Relaxed structures from a DFT study of Ge on La's site in La2O3 (P-3m1)

They can include metastable forms and reference structures, such as a clean host or a free molecule. Learned potentials proposed many of the starting structures, and made any amorphous part.

A periodic cell (GeLa47O72, charge +1), relaxed in HSE06:
120
Lattice="0 13.5758 0 11.757 -6.7879 0 0 -6.7879 -12.2783" pbc="T T T"
O 9.884 -7.963 -11.454
O 5.791 -1.176 -11.454
O 5.874 -7.917 -11.39
O 7.82 -4.508 -11.376
O 0.007 -4.437 -11.434
O 3.911 -4.438 -11.435
O 9.802 -1.129 -11.39
O 0.088 2.205 -11.436
O 3.831 2.205 -11.436
O 7.856 2.28 -11.376
O 1.959 5.624 -11.387
O 1.959 -1.131 -11.235
La 7.868 -9.023 -10.764
La 5.854 -5.642 -10.758
La 11.755 -2.297 -10.762
La 7.808 -2.235 -10.764
La 9.822 1.146 -10.758
La 3.921 4.491 -10.762
La 1.959 -5.669 -10.726
La 9.801 -5.665 -10.728
La 5.875 1.123 -10.728
La 11.706 -9.076 -10.558
La 3.97 -2.288 -10.557
La 1.959 1.178 -10.53
O 9.844 -10.132 -9.254
O 7.914 -6.805 -9.267
O 5.832 -3.344 -9.254
O 7.761 -0.017 -9.267
O 11.733 -6.803 -9.205
O 3.893 -6.746 -9.242
O 1.96 -3.405 -9.161
O 9.844 -3.43 -9.22
O 3.943 -0.016 -9.204
O 1.959 3.337 -9.235
O 5.831 3.358 -9.22
O 0.026 6.83 -9.242
La 9.783 -7.906 -7.671
La 3.904 -4.553 -7.654
La 7.863 -4.518 -7.691
La 11.736 -4.509 -7.65
La 5.893 -1.118 -7.671
La 9.81 -1.139 -7.704
La 3.939 2.279 -7.65
La 7.812 2.27 -7.691
La 5.866 5.649 -7.704
La 1.959 5.661 -7.674
La 0.015 9.023 -7.654
La 1.959 -1.163 -7.609
O 5.908 -5.654 -7.084
O 7.841 -2.263 -7.057
O 1.959 1.112 -7.063
O 9.768 1.134 -7.084
O 7.834 4.525 -7.057
O 11.738 -9.054 -7.027
O 9.788 -5.663 -7.012
O 3.938 -2.266 -7.026
O 5.888 1.125 -7.012
O 0.016 4.546 -7.032
O 3.902 4.546 -7.032
O 1.959 7.884 -6.991
O 3.897 -4.518 -5.265
O 11.726 -4.507 -5.264
O 9.794 -1.162 -5.3
O 3.95 2.281 -5.264
O 5.881 5.626 -5.299
O 0.022 9.058 -5.265
O 9.788 -7.92 -5.22
O 7.903 -4.482 -5.228
O 1.959 -1.22 -5.194
O 5.888 -1.132 -5.22
O 7.773 2.306 -5.228
O 1.959 5.647 -5.169
La 11.723 -9.084 -4.576
La 5.896 -5.659 -4.603
La 9.817 -5.658 -4.574
La 3.952 -2.296 -4.576
La 7.859 -2.24 -4.594
La 1.959 1.125 -4.587
La 5.859 1.13 -4.574
La 9.78 1.129 -4.603
La 7.817 4.548 -4.594
La 0.001 4.54 -4.538
La 3.918 4.54 -4.538
La 1.959 7.898 -4.521
O 11.429 0.167 -3.166
O 4.247 6.955 -3.166
O 5.852 -3.419 -3.053
O 7.879 -0.002 -3.059
O 1.959 3.01 -3.143
O 9.824 3.369 -3.053
O 7.797 6.786 -3.059
O 9.943 -3.297 -2.978
O 0.004 0.033 -3.044
O 3.915 0.033 -3.043
O 5.733 3.491 -2.978
O 1.959 9.988 -2.96
La 5.876 -1.129 -1.551
La 9.852 -1.077 -1.596
La 11.74 2.183 -1.587
La 0.077 2.28 -1.587
La 3.842 2.28 -1.587
La 5.824 5.711 -1.596
La 9.8 5.659 -1.551
La 3.936 8.97 -1.587
La 7.852 -4.509 -1.533
La 1.959 -1.161 -1.541
La 7.823 2.279 -1.533
O 0.452 4.78 -1.029
O 3.466 4.78 -1.029
O 1.959 7.388 -1.046
O 9.824 -5.641 -0.908
O 3.925 -2.302 -0.912
O 7.86 -2.237 -0.912
O 5.852 1.147 -0.908
O 11.75 4.486 -0.912
O 7.815 4.551 -0.912
O 1.959 1.08 -0.837
O 9.762 1.154 -0.838
Ge 1.959 5.651 -0.76
O 5.914 7.942 -0.838

A periodic cell (GeLa47O72, charge -1), relaxed in HSE06:
120
Lattice="0 13.5758 0 11.757 -6.7879 0 0 -6.7879 -12.2783" pbc="T T T"
O 11.713 -11.31 -11.352
O 5.762 -7.958 -11.447
O 9.768 -7.93 -11.383
O 3.961 -4.522 -11.352
O 7.866 -4.499 -11.394
O 11.744 -4.541 -11.41
O 1.959 -1.202 -11.379
O 9.912 -1.17 -11.447
O 5.907 -1.142 -11.383
O 3.931 2.247 -11.41
O 7.809 2.289 -11.394
La 11.733 -9.058 -10.731
La 7.772 -9.037 -10.748
La 5.902 -5.668 -10.707
La 9.792 -5.658 -10.726
La 1.959 -5.593 -10.749
La 3.942 -2.27 -10.731
La 7.902 -2.25 -10.748
La 1.959 1.081 -10.704
La 5.882 1.129 -10.726
La 9.772 1.12 -10.707
La 0.019 4.467 -10.675
La 3.899 4.467 -10.675
O 1.959 5.677 -10.416
O 7.786 -6.795 -9.259
O 9.829 -3.365 -9.271
O 7.888 -0.007 -9.259
O 5.845 3.423 -9.271
O 9.745 -10.179 -9.174
O 1.959 -3.422 -9.21
O 5.93 -3.392 -9.174
O 0.007 -0.007 -9.228
O 3.91 -0.007 -9.228
O 1.959 3.077 -9.151
O 4.179 -6.642 -9.075
O 11.495 0.146 -9.076
La 1.959 5.681 -7.784
La 9.771 -7.921 -7.705
La 3.944 -4.538 -7.688
La 7.826 -4.479 -7.665
La 1.959 -1.169 -7.676
La 5.903 -1.133 -7.705
La 9.834 -1.078 -7.684
La 0.045 2.223 -7.665
La 3.872 2.223 -7.665
La 7.848 2.309 -7.665
La 11.73 2.25 -7.688
La 5.841 5.71 -7.684
O 9.775 -5.644 -7.068
O 5.9 1.144 -7.068
O 0.042 4.522 -7.085
O 3.875 4.522 -7.085
O 1.959 7.894 -7.06
O 11.732 -9.034 -7.041
O 3.943 -2.247 -7.041
O 7.873 -2.235 -7.032
O 7.802 4.553 -7.032
O 5.916 -5.617 -6.948
O 1.959 1.05 -6.94
O 9.759 1.171 -6.948
O 9.766 -7.928 -5.3
O 5.908 -1.141 -5.3
O 3.896 -4.498 -5.228
O 7.79 -4.456 -5.207
O 1.959 -1.176 -5.243
O 9.847 -1.11 -5.235
O 0.035 2.264 -5.244
O 3.882 2.264 -5.244
O 7.885 2.332 -5.207
O 1.959 5.653 -5.235
O 5.827 5.678 -5.235
O 0.022 9.078 -5.228
La 11.711 -9.008 -4.595
La 5.863 -5.637 -4.564
La 9.777 -5.643 -4.593
La 3.964 -2.221 -4.595
La 7.874 -2.208 -4.583
La 5.897 1.145 -4.593
La 9.812 1.151 -4.564
La 0.025 4.504 -4.597
La 3.892 4.504 -4.597
La 7.8 4.58 -4.583
La 1.959 7.893 -4.6
La 1.959 1.066 -4.5
O 11.404 -6.655 -3.167
O 4.271 0.132 -3.167
O 9.751 -3.346 -3.071
O 7.851 0.011 -3.103
O 1.959 3.377 -3.076
O 5.924 3.442 -3.071
O 7.824 6.799 -3.103
O 5.728 -3.316 -2.992
O 9.947 3.472 -2.992
O 0.026 6.814 -3.044
O 3.892 6.814 -3.044
O 1.959 10.038 -2.923
Ge 1.959 -1.762 -1.881
La 5.756 -1.11 -1.568
La 9.919 5.678 -1.568
La 7.835 -4.511 -1.542
La 9.77 -1.154 -1.549
La 0.013 2.201 -1.525
La 3.904 2.201 -1.525
La 7.839 2.277 -1.542
La 1.959 5.605 -1.54
La 5.904 5.634 -1.549
La 0.026 8.993 -1.538
La 3.891 8.993 -1.538
O 9.755 -5.655 -0.861
O 11.733 -2.284 -0.894
O 3.499 -2.233 -0.869
O 7.775 -2.235 -0.912
O 5.92 1.133 -0.861
O 9.785 1.119 -0.899
O 3.942 4.504 -0.894
O 7.899 4.553 -0.912
O 5.89 7.907 -0.899
O 0.419 11.343 -0.87
O 1.959 1.244 -0.793
O 1.959 7.845 -0.849

A periodic cell (GeLa47O72, charge -3), relaxed in HSE06:
120
Lattice="0 13.5758 0 11.757 -6.7879 0 0 -6.7879 -12.2783" pbc="T T T"
O 5.78 -7.925 -11.439
O 9.774 -7.946 -11.366
O 11.742 -4.689 -11.355
O 7.858 -4.49 -11.365
O 1.96 -1.263 -11.381
O 5.889 -1.154 -11.37
O 3.966 2.156 -11.42
O 7.805 2.311 -11.358
O 11.727 -11.321 -11.334
O 3.958 -4.538 -11.345
O 9.822 -1.074 -11.345
La 0.012 4.408 -10.917
La 3.851 4.413 -10.884
La 11.732 -9.071 -10.709
La 7.761 -9.02 -10.733
La 5.886 -5.661 -10.704
La 9.759 -5.685 -10.716
La 1.96 -5.595 -10.711
La 3.944 -2.29 -10.714
La 7.891 -2.24 -10.723
La 1.98 1.04 -10.724
La 5.913 1.104 -10.714
La 9.78 1.161 -10.684
O 1.948 5.666 -10.441
O 7.771 -6.789 -9.279
O 9.836 -3.395 -9.29
O 5.797 3.417 -9.288
O 9.801 -10.16 -9.158
O 1.966 -3.428 -9.159
O 5.87 -3.378 -9.163
O 0.038 -0.111 -9.184
O 3.895 -0.077 -9.211
O 7.85 0.036 -9.234
O 1.998 3.041 -9.175
O 4.127 -6.592 -9.055
O 11.562 0.219 -9.022
La 1.951 5.697 -7.858
La 9.816 -7.955 -7.688
La 7.85 -4.497 -7.712
La 5.858 -1.154 -7.676
La 9.848 -1.075 -7.727
La 0.059 2.238 -7.727
La 3.86 2.251 -7.712
La 7.822 2.28 -7.702
La 5.822 5.705 -7.718
La 3.941 -4.53 -7.64
La 1.954 -1.182 -7.628
La 11.743 2.251 -7.638
O 9.81 -5.668 -7.127
O 7.86 -2.238 -7.09
O 5.857 1.124 -7.099
O 0.048 4.532 -7.126
O 3.86 4.544 -7.106
O 7.808 4.545 -7.087
O 5.925 -5.613 -6.977
O 9.753 1.178 -6.97
O 1.967 7.893 -7.011
O 11.751 -9.05 -6.943
O 3.921 -2.258 -6.949
O 1.958 1.042 -6.949
O 9.787 -7.931 -5.281
O 7.863 -4.492 -5.33
O 5.884 -1.149 -5.259
O 9.838 -1.119 -5.3
O 0.033 2.286 -5.306
O 3.875 2.295 -5.291
O 7.812 2.287 -5.325
O 5.83 5.671 -5.289
O 3.914 -4.51 -5.154
O 1.954 -1.183 -5.158
O 1.954 5.641 -5.229
O 0.016 9.063 -5.152
La 5.932 -5.625 -4.583
La 9.817 -5.64 -4.639
La 7.864 -2.263 -4.622
La 5.854 1.154 -4.631
La 9.753 1.168 -4.576
La 0.001 4.523 -4.635
La 3.909 4.526 -4.632
La 7.815 4.52 -4.62
La 1.962 7.875 -4.578
La 11.718 -9.01 -4.481
La 3.938 -2.224 -4.46
La 1.957 1.089 -4.512
O 11.44 -6.596 -3.2
O 6.056 -3.438 -3.167
O 4.218 0.21 -3.202
O 9.618 3.359 -3.227
O 9.735 -3.341 -3.119
O 7.867 0.018 -3.103
O 1.95 3.318 -3.064
O 5.94 3.446 -3.116
O 7.798 6.819 -3.119
O 11.75 -0.095 -3.047
O 3.925 6.726 -3.036
O 1.993 9.95 -2.928
La 7.819 -4.488 -1.558
La 9.81 -1.168 -1.562
La 5.914 -1.054 -1.607
La 1.951 5.502 -1.551
La 5.866 5.614 -1.565
La 9.758 5.733 -1.572
La 0.028 2.158 -1.522
La 3.893 2.158 -1.529
La 7.873 2.303 -1.55
La 0.062 8.919 -1.491
La 3.879 8.872 -1.535
Ge 2.082 11.428 -1.464
O 4.052 -2.339 -1.192
O 11.721 -2.331 -0.882
O 7.823 -2.232 -0.88
O 9.768 1.084 -0.888
O 5.934 1.162 -0.866
O 11.289 4.268 -0.918
O 3.948 4.458 -0.893
O 7.836 4.555 -0.876
O 1.978 7.698 -0.861
O 5.921 7.871 -0.891
O 9.753 -5.609 -0.845
O 1.962 1.253 -0.749

A periodic cell (GeLa47O72, charge +1), relaxed in DD-r2SCAN (22.5% exact exchange):
120
Lattice="0 13.59 0 11.7693 -6.795 0 0 -6.795 -12.2225" pbc="T T T"
O 9.896 -7.972 -11.395
O 0.006 -4.437 -11.379
O 3.917 -4.437 -11.379
O 5.796 -1.177 -11.395
O 0.09 2.209 -11.379
O 3.833 2.209 -11.379
O 5.881 -7.924 -11.335
O 7.832 -4.514 -11.322
O 9.811 -1.129 -11.335
O 7.861 2.281 -11.322
O 1.961 5.637 -11.335
O 1.961 -1.13 -11.19
La 7.873 -9.035 -10.706
La 1.961 -5.671 -10.674
La 9.812 -5.669 -10.673
La 5.863 -5.648 -10.7
La 7.82 -2.24 -10.706
La 5.88 1.126 -10.673
La 9.829 1.147 -10.7
La 0 4.502 -10.707
La 3.923 4.502 -10.707
La 11.722 -9.082 -10.505
La 3.97 -2.287 -10.506
La 1.961 1.177 -10.478
O 9.845 -10.15 -9.206
O 3.9 -6.756 -9.204
O 7.914 -6.808 -9.222
O 11.749 -6.809 -9.162
O 5.847 -3.355 -9.206
O 9.848 -3.429 -9.182
O 3.943 -0.014 -9.162
O 7.778 -0.013 -9.222
O 1.961 3.356 -9.191
O 5.844 3.366 -9.181
O 0.023 6.834 -9.204
O 1.961 -3.404 -9.125
La 7.867 -4.521 -7.662
La 9.819 -1.14 -7.673
La 7.825 2.274 -7.662
La 5.873 5.655 -7.673
La 9.792 -7.914 -7.635
La 3.907 -4.556 -7.622
La 11.747 -4.51 -7.619
La 1.961 -1.16 -7.581
La 5.9 -1.119 -7.635
La 3.945 2.285 -7.619
La 1.961 5.665 -7.648
La 0.016 9.034 -7.622
O 5.911 -5.66 -7.052
O 9.781 1.135 -7.052
O 11.751 -9.061 -7
O 9.797 -5.668 -6.984
O 3.942 -2.266 -7
O 7.849 -2.264 -7.025
O 1.961 1.118 -7.038
O 5.895 1.127 -6.984
O 7.843 4.531 -7.025
O 0.015 4.552 -7.003
O 3.908 4.552 -7.003
O 1.961 7.895 -6.965
O 9.805 -1.163 -5.267
O 5.887 5.632 -5.267
O 9.799 -7.927 -5.185
O 3.9 -4.52 -5.235
O 7.908 -4.488 -5.2
O 11.737 -4.51 -5.234
O 1.961 -1.216 -5.167
O 5.893 -1.132 -5.185
O 3.955 2.285 -5.234
O 7.784 2.307 -5.2
O 1.961 5.655 -5.156
O 0.022 9.07 -5.235
La 5.901 -5.664 -4.579
La 7.869 -2.243 -4.562
La 1.961 1.13 -4.565
La 9.791 1.131 -4.579
La 7.823 4.552 -4.562
La 11.739 -9.092 -4.545
La 9.826 -5.66 -4.544
La 3.953 -2.297 -4.545
La 5.866 1.135 -4.544
La 0.01 4.55 -4.506
La 3.913 4.55 -4.506
La 1.961 7.898 -4.49
O 11.463 0.159 -3.159
O 4.229 6.953 -3.158
O 1.962 3.043 -3.141
O 5.861 -3.426 -3.035
O 9.942 -3.308 -2.963
O 0.01 0.036 -3.029
O 3.913 0.036 -3.028
O 7.89 0.003 -3.04
O 9.831 3.369 -3.036
O 5.75 3.487 -2.962
O 7.802 6.798 -3.04
O 1.961 10.017 -2.948
La 9.864 -1.08 -1.588
La 11.755 2.186 -1.581
La 0.074 2.288 -1.581
La 3.849 2.288 -1.581
La 5.828 5.715 -1.588
La 3.937 8.981 -1.581
La 7.859 -4.514 -1.535
La 1.961 -1.157 -1.545
La 5.883 -1.129 -1.549
La 7.833 2.281 -1.535
La 9.809 5.666 -1.549
O 0.461 4.792 -1.029
O 3.461 4.792 -1.028
O 1.961 7.388 -1.045
O 9.836 -5.645 -0.908
O 3.93 -2.304 -0.913
O 7.87 -2.238 -0.911
O 5.856 1.15 -0.908
O 11.762 4.492 -0.913
O 7.822 4.557 -0.911
O 1.961 1.091 -0.839
O 9.778 1.153 -0.838
Ge 1.961 5.66 -0.76
O 5.914 7.948 -0.838

A periodic cell (GeLa47O72, charge -1), relaxed in DD-r2SCAN (22.5% exact exchange):
120
Lattice="0 13.59 0 11.7693 -6.795 0 0 -6.795 -12.2225" pbc="T T T"
O 5.771 -7.976 -11.388
O 11.756 -4.55 -11.351
O 9.921 -1.182 -11.388
O 3.937 2.245 -11.351
O 11.726 -11.329 -11.293
O 9.778 -7.945 -11.321
O 3.966 -4.534 -11.293
O 7.874 -4.513 -11.334
O 1.961 -1.206 -11.317
O 5.914 -1.15 -11.321
O 7.818 2.282 -11.334
La 7.784 -9.057 -10.69
La 11.746 -9.076 -10.671
La 5.907 -5.681 -10.651
La 9.804 -5.671 -10.665
La 1.961 -5.613 -10.695
La 3.947 -2.281 -10.672
La 7.908 -2.262 -10.69
La 1.961 1.078 -10.65
La 5.888 1.124 -10.665
La 9.785 1.114 -10.651
La 0.024 4.471 -10.616
La 3.899 4.471 -10.616
O 1.961 5.676 -10.394
O 7.797 -6.808 -9.206
O 1.961 -3.43 -9.162
O 9.832 -3.379 -9.212
O 0.007 -0.009 -9.182
O 3.916 -0.009 -9.182
O 7.895 -0.013 -9.206
O 5.86 3.416 -9.212
O 9.758 -10.2 -9.135
O 5.934 -3.405 -9.135
O 1.961 3.099 -9.109
O 4.163 -6.674 -9.039
O 11.529 0.121 -9.039
La 9.782 -7.937 -7.671
La 3.946 -4.548 -7.654
La 5.91 -1.142 -7.671
La 11.746 2.247 -7.654
La 1.961 5.68 -7.749
La 7.835 -4.494 -7.634
La 1.961 -1.174 -7.65
La 9.842 -1.093 -7.646
La 0.045 2.22 -7.627
La 3.878 2.22 -7.627
La 7.857 2.301 -7.634
La 5.85 5.702 -7.646
O 11.745 -9.052 -7.013
O 9.786 -5.658 -7.034
O 3.948 -2.257 -7.013
O 7.878 -2.247 -6.998
O 5.906 1.137 -7.034
O 0.04 4.52 -7.047
O 3.882 4.52 -7.047
O 7.814 4.548 -6.998
O 1.961 7.898 -7.025
O 5.917 -5.634 -6.92
O 1.961 1.047 -6.911
O 9.775 1.161 -6.919
O 9.78 -7.945 -5.268
O 5.912 -1.15 -5.268
O 3.901 -4.508 -5.195
O 7.796 -4.472 -5.175
O 1.961 -1.185 -5.227
O 9.852 -1.121 -5.196
O 0.038 2.258 -5.208
O 3.885 2.259 -5.208
O 7.896 2.323 -5.175
O 1.961 5.654 -5.205
O 5.84 5.674 -5.196
O 0.022 9.082 -5.195
La 11.731 -9.021 -4.564
La 9.788 -5.654 -4.566
La 3.961 -2.226 -4.564
La 7.875 -2.222 -4.55
La 5.904 1.141 -4.566
La 0.026 4.501 -4.564
La 3.896 4.501 -4.564
La 7.817 4.573 -4.551
La 1.961 7.895 -4.569
La 5.867 -5.65 -4.534
La 1.961 1.048 -4.457
La 9.825 1.145 -4.534
O 11.427 -6.671 -3.154
O 4.265 0.124 -3.154
O 9.768 -3.368 -3.05
O 7.847 0.002 -3.074
O 1.961 3.382 -3.053
O 5.924 3.427 -3.05
O 7.845 6.796 -3.074
O 5.746 -3.333 -2.976
O 9.946 3.462 -2.976
O 0.025 6.812 -3.026
O 3.898 6.812 -3.026
O 1.961 10.052 -2.911
Ge 1.961 -1.778 -1.873
La 5.766 -1.117 -1.561
La 9.926 5.677 -1.561
La 7.845 -4.526 -1.54
La 9.782 -1.162 -1.543
La 0.012 2.198 -1.523
La 3.91 2.198 -1.523
La 7.847 2.269 -1.54
La 1.961 5.603 -1.534
La 5.911 5.633 -1.543
La 0.024 8.996 -1.531
La 3.899 8.996 -1.531
O 9.767 -5.671 -0.855
O 11.746 -2.292 -0.888
O 3.489 -2.242 -0.872
O 7.786 -2.246 -0.909
O 5.925 1.124 -0.855
O 9.797 1.112 -0.895
O 3.947 4.503 -0.888
O 7.906 4.549 -0.909
O 5.895 7.907 -0.895
O 0.434 11.348 -0.872
O 1.961 1.238 -0.798
O 1.961 7.851 -0.847

A periodic cell (GeLa47O72, charge -3), relaxed in DD-r2SCAN (22.5% exact exchange):
120
Lattice="0 13.59 0 11.7693 -6.795 0 0 -6.795 -12.2225" pbc="T T T"
O 5.786 -7.939 -11.382
O 3.977 2.174 -11.361
O 11.743 -11.328 -11.268
O 9.788 -7.954 -11.294
O 11.762 -4.692 -11.281
O 3.969 -4.54 -11.282
O 7.872 -4.497 -11.29
O 1.968 -1.254 -11.316
O 5.896 -1.154 -11.302
O 9.827 -1.07 -11.268
O 7.814 2.312 -11.284
La 0.014 4.421 -10.845
La 3.851 4.431 -10.816
La 7.775 -9.03 -10.665
La 1.966 -5.602 -10.651
La 7.898 -2.241 -10.653
La 1.99 1.049 -10.665
La 11.752 -9.078 -10.644
La 5.894 -5.669 -10.642
La 9.78 -5.691 -10.644
La 3.949 -2.292 -10.649
La 5.916 1.107 -10.645
La 9.796 1.165 -10.617
O 1.952 5.679 -10.399
O 7.782 -6.802 -9.218
O 9.853 -3.394 -9.224
O 3.908 -0.062 -9.161
O 7.853 0.032 -9.171
O 5.806 3.426 -9.222
O 9.814 -10.171 -9.106
O 1.974 -3.423 -9.109
O 5.878 -3.385 -9.112
O 0.041 -0.101 -9.132
O 2.01 3.077 -9.129
O 4.123 -6.617 -9.018
O 11.594 0.206 -8.98
La 1.957 5.703 -7.814
La 7.859 -4.506 -7.674
La 9.862 -1.084 -7.688
La 0.062 2.241 -7.686
La 3.871 2.257 -7.666
La 7.836 2.28 -7.662
La 5.832 5.704 -7.674
La 9.829 -7.964 -7.645
La 3.948 -4.528 -7.595
La 1.962 -1.179 -7.586
La 5.869 -1.152 -7.631
La 11.762 2.257 -7.595
O 9.822 -5.673 -7.09
O 7.871 -2.244 -7.05
O 5.869 1.127 -7.054
O 0.052 4.534 -7.081
O 3.869 4.549 -7.056
O 7.822 4.547 -7.044
O 1.976 7.907 -6.971
O 11.768 -9.058 -6.906
O 5.929 -5.622 -6.94
O 3.931 -2.257 -6.911
O 1.965 1.049 -6.912
O 9.772 1.175 -6.937
O 7.87 -4.498 -5.292
O 9.85 -1.124 -5.259
O 0.037 2.284 -5.267
O 7.831 2.288 -5.285
O 9.801 -7.94 -5.24
O 5.897 -1.15 -5.211
O 3.884 2.297 -5.248
O 1.959 5.653 -5.195
O 5.844 5.674 -5.244
O 3.922 -4.509 -5.109
O 1.961 -1.181 -5.127
O 0.02 9.075 -5.117
La 9.829 -5.645 -4.604
La 7.876 -2.267 -4.587
La 5.868 1.16 -4.593
La 0.01 4.523 -4.597
La 3.912 4.529 -4.592
La 7.831 4.525 -4.583
La 5.936 -5.634 -4.546
La 1.964 1.085 -4.466
La 9.775 1.164 -4.54
La 1.966 7.886 -4.542
La 11.742 -9.016 -4.433
La 3.939 -2.217 -4.403
O 11.46 -6.609 -3.175
O 4.215 0.207 -3.182
O 9.644 3.36 -3.191
O 6.064 -3.446 -3.126
O 9.757 -3.359 -3.089
O 7.88 0.015 -3.072
O 5.945 3.436 -3.085
O 7.813 6.824 -3.087
O 11.762 -0.087 -3.027
O 1.954 3.339 -3.049
O 3.936 6.739 -3.016
O 1.989 9.981 -2.914
La 5.93 -1.058 -1.598
La 5.878 5.621 -1.55
La 9.77 5.739 -1.555
La 7.833 -4.496 -1.54
La 9.823 -1.168 -1.546
La 0.027 2.167 -1.512
La 3.908 2.166 -1.519
La 7.889 2.305 -1.531
La 1.957 5.516 -1.54
La 0.058 8.936 -1.48
La 3.896 8.888 -1.531
Ge 2.093 11.441 -1.455
O 4.036 -2.324 -1.24
O 11.739 -2.326 -0.87
O 7.839 -2.237 -0.866
O 9.785 1.083 -0.87
O 5.947 1.161 -0.855
O 11.275 4.258 -0.886
O 3.954 4.468 -0.883
O 7.844 4.559 -0.861
O 1.988 7.717 -0.858
O 5.929 7.879 -0.877
O 9.768 -5.615 -0.827
O 1.969 1.269 -0.749

A periodic cell (GeLa47O72, charge +1), relaxed in r2SCAN:
120
Lattice="0 13.632 0 11.8057 -6.816 0 0 -6.816 -12.2535" pbc="T T T"
O 9.926 -7.996 -11.424
O 5.899 -7.949 -11.363
O 0.006 -4.452 -11.406
O 3.929 -4.452 -11.406
O 7.856 -4.528 -11.35
O 5.815 -1.18 -11.424
O 9.842 -1.133 -11.363
O 0.09 2.216 -11.407
O 3.845 2.216 -11.407
O 7.884 2.288 -11.35
O 1.967 5.654 -11.365
O 1.968 -1.134 -11.219
La 7.897 -9.062 -10.731
La 1.968 -5.689 -10.698
La 5.882 -5.665 -10.724
La 9.843 -5.687 -10.697
La 7.844 -2.246 -10.731
La 5.897 1.129 -10.697
La 9.859 1.151 -10.724
La 0.001 4.516 -10.731
La 3.934 4.516 -10.731
La 11.758 -9.11 -10.531
La 3.982 -2.294 -10.531
La 1.968 1.18 -10.504
O 9.874 -10.18 -9.23
O 3.909 -6.777 -9.226
O 7.94 -6.829 -9.246
O 11.785 -6.831 -9.188
O 5.867 -3.364 -9.23
O 9.88 -3.44 -9.202
O 3.956 -0.015 -9.188
O 7.801 -0.013 -9.246
O 1.967 3.369 -9.214
O 5.861 3.376 -9.202
O 0.026 6.855 -9.226
O 1.968 -3.415 -9.146
La 9.822 -7.938 -7.656
La 7.892 -4.535 -7.684
La 5.919 -1.122 -7.656
La 9.85 -1.144 -7.693
La 7.849 2.281 -7.684
La 1.967 5.683 -7.667
La 5.89 5.672 -7.693
La 3.919 -4.57 -7.642
La 11.783 -4.522 -7.639
La 1.968 -1.164 -7.602
La 3.958 2.294 -7.639
La 0.016 9.062 -7.642
O 5.93 -5.677 -7.072
O 1.968 1.122 -7.057
O 9.811 1.139 -7.072
O 11.787 -9.089 -7.017
O 9.828 -5.686 -7.002
O 3.954 -2.273 -7.017
O 7.873 -2.271 -7.043
O 5.912 1.131 -7.002
O 7.867 4.545 -7.043
O 0.015 4.566 -7.018
O 3.92 4.566 -7.018
O 1.967 7.919 -6.98
O 9.835 -1.167 -5.28
O 5.906 5.649 -5.28
O 9.829 -7.952 -5.197
O 3.912 -4.534 -5.247
O 7.933 -4.502 -5.215
O 11.773 -4.523 -5.247
O 1.967 -1.219 -5.181
O 5.912 -1.136 -5.197
O 3.968 2.293 -5.247
O 7.808 2.314 -5.215
O 1.968 5.673 -5.164
O 0.023 9.099 -5.247
La 11.776 -9.12 -4.555
La 5.92 -5.681 -4.589
La 9.856 -5.677 -4.554
La 3.965 -2.304 -4.555
La 7.893 -2.251 -4.572
La 1.967 1.133 -4.575
La 5.884 1.139 -4.554
La 9.821 1.135 -4.589
La 7.848 4.565 -4.572
La 0.01 4.564 -4.512
La 3.925 4.564 -4.512
La 1.967 7.923 -4.496
O 11.496 0.16 -3.168
O 4.245 6.975 -3.168
O 1.967 3.049 -3.15
O 5.879 -3.438 -3.043
O 9.969 -3.32 -2.971
O 0.01 0.037 -3.035
O 3.925 0.037 -3.035
O 7.915 0.003 -3.047
O 9.862 3.378 -3.043
O 5.771 3.496 -2.971
O 7.826 6.819 -3.047
O 1.967 10.051 -2.955
La 1.967 -1.161 -1.551
La 5.901 -1.132 -1.554
La 9.892 -1.083 -1.594
La 11.791 2.195 -1.586
La 0.073 2.292 -1.586
La 3.862 2.292 -1.586
La 5.849 5.733 -1.594
La 9.839 5.684 -1.554
La 3.95 9.011 -1.586
La 7.883 -4.528 -1.54
La 7.857 2.288 -1.54
O 1.968 7.42 -1.057
O 0.454 4.802 -1.041
O 3.48 4.802 -1.041
O 9.866 -5.663 -0.909
O 3.943 -2.31 -0.915
O 7.893 -2.245 -0.912
O 5.875 1.153 -0.909
O 11.798 4.506 -0.915
O 7.847 4.571 -0.912
O 1.968 1.095 -0.841
O 9.809 1.156 -0.84
Ge 1.968 5.677 -0.774
O 5.932 7.972 -0.84
